Relaxed structures: AgAlO2

The amount of Ni in AgAlO2 was varied, by putting it in place of one Al atom in cells of 28 and 16 atoms. In each cell the atoms and the lattice relaxed.

Ni substituting for Al in AgAlO2 (R-3m), 14.3% Ni, spin-polarized, relaxed in r2SCAN (VASP):
{"group": "R-3", "cell": {"a": 7.636, "c": 18.363}, "sites": [["Ag", "3a", 0, 0, 0], ["Ag", "18f", 0.0475, 0.8083, 0.6668], ["Al", "18f", 0.0472, 0.8094, 0.1667], ["Ni", "3b", 0, 0, 0.5], ["O", "6c", 0, 0, 0.1148], ["O", "18f", 0.0471, 0.8095, 0.7814], ["O", "18f", 0.0492, 0.8039, 0.5529]]}

Ni substituting for Al in AgAlO2 (R-3m), 14.3% Ni, spin-polarized, relaxed in PBEsol (VASP):
{"group": "R-3", "cell": {"a": 7.63, "c": 18.272}, "sites": [["Ag", "3b", 0, 0, 0.5], ["Ag", "18f", 0.0475, 0.239, 0.1668], ["Al", "18f", 0.0476, 0.2382, 0.6667], ["Ni", "3a", 0, 0, 0], ["O", "6c", 0, 0, 0.3858], ["O", "18f", 0.0474, 0.2378, 0.2809], ["O", "18f", 0.0487, 0.243, 0.0532]]}

Ni substituting for Al in AgAlO2 (R-3m), 25% Ni, spin-polarized, relaxed in r2SCAN (VASP):
{"group": "R-3m", "cell": {"a": 5.777, "c": 18.378}, "sites": [["Ag", "3a", 0, 0, 0], ["Ag", "9e", 0, 0.5, 0], ["Al", "9d", 0, 0.5, 0.5], ["Ni", "3b", 0, 0, 0.5], ["O", "6c", 0, 0, 0.1143], ["O", "18h", 0.009, 0.5045, 0.8859]]}

Ni substituting for Al in AgAlO2 (R-3m), 25% Ni, spin-polarized, relaxed in PBEsol (VASP):
{"group": "R-3m", "cell": {"a": 5.767, "c": 18.287}, "sites": [["Ag", "3b", 0, 0, 0.5], ["Ag", "9d", 0, 0.5, 0.5], ["Al", "9e", 0, 0.5, 0], ["Ni", "3a", 0, 0, 0], ["O", "6c", 0, 0, 0.386], ["O", "18h", 0.0067, 0.5033, 0.3863]]}
